Relaxed structures: Pd(111) on HfO2(210) (polar orthorhombic hafnia structure)

The metal film is strained to fit the substrate, and the learned potential PET-MAD placed it. DFT then relaxed the substrate's upper half and the film's two nearest planes, with the rest of the film rigid.

The substrate's slab alone (16 Hf and 32 O atoms), relaxed in r2SCAN+rVV10:
48
Lattice="0 5.0449 0 -11.3171 0 0 0 0 28.2271" pbc="T T F"
O -1.118 0.884 5.508
O -6.917 1.157 5.5
Hf -5.376 0.134 6.146
O -3.789 1.349 6.277
Hf -11.105 2.067 6.303
O -9.489 0.938 6.467
O -3.675 3.916 6.505
O -9.479 3.449 6.583
Hf -7.842 2.287 6.874
O -6.132 3.438 6.861
Hf -2.191 0.112 7.008
O -0.951 3.43 7.223
Hf -4.301 2.605 7.928
O -5.636 0.897 7.959
O -0.269 0.979 8.012
Hf -9.731 4.888 8.193
O -8.145 1.214 8.583
O -2.804 1.268 8.686
O -8.065 3.75 8.79
O -2.764 3.77 8.994
Hf -1.077 2.526 9.221
O -10.512 3.243 9.258
Hf -6.578 0.004 9.523
O -5.469 3.215 9.529
O -9.978 0.719 10.227
Hf -8.824 2.461 10.269
Hf -2.938 0.076 10.543
O -4.855 0.732 10.54
O -1.276 1.29 10.828
O -7.314 1.208 11.026
O -1.254 3.833 11.115
O -7.239 3.716 11.227
Hf -5.631 2.382 11.606
O -9.746 3.425 11.828
O -3.779 3.546 11.771
Hf -11.071 0.096 11.896
O -3.114 0.966 12.557
Hf -1.872 2.673 12.795
O -9.25 0.923 12.906
Hf -7.524 4.811 12.918
O -5.9 0.946 13.217
O -0.392 1.417 13.306
O -5.874 3.48 13.33
O -0.257 3.894 13.53
Hf -4.266 4.628 13.467
Hf -9.996 2.667 13.642
O -2.933 3.461 14.286
O -8.461 3.691 14.293

The strained film alone (32 Pd atoms), relaxed in r2SCAN+rVV10:
32
Lattice="0 5.0449 0 -11.3171 0 0 0 0 28.2271" pbc="T T F"
Pd -9.895 1.946 16.757
Pd -7.066 1.946 16.757
Pd -4.237 1.946 16.757
Pd -1.407 1.946 16.757
Pd -11.31 4.468 16.757
Pd -8.48 4.468 16.757
Pd -5.651 4.468 16.757
Pd -2.822 4.468 16.757
Pd -11.309 1.04 18.905
Pd -8.48 1.04 18.905
Pd -5.651 1.04 18.905
Pd -2.821 1.04 18.905
Pd -9.895 3.562 18.905
Pd -7.065 3.562 18.905
Pd -4.236 3.562 18.905
Pd -1.407 3.562 18.905
Pd -9.894 0.143 21.016
Pd -7.065 0.143 21.016
Pd -4.236 0.143 21.016
Pd -1.407 0.143 21.016
Pd -11.309 2.665 21.016
Pd -8.48 2.665 21.016
Pd -5.65 2.665 21.016
Pd -2.821 2.665 21.016
Pd -9.894 1.825 23.263
Pd -7.065 1.825 23.263
Pd -4.236 1.825 23.263
Pd -1.407 1.825 23.263
Pd -11.309 4.347 23.263
Pd -8.48 4.347 23.263
Pd -5.65 4.347 23.263
Pd -2.821 4.347 23.263
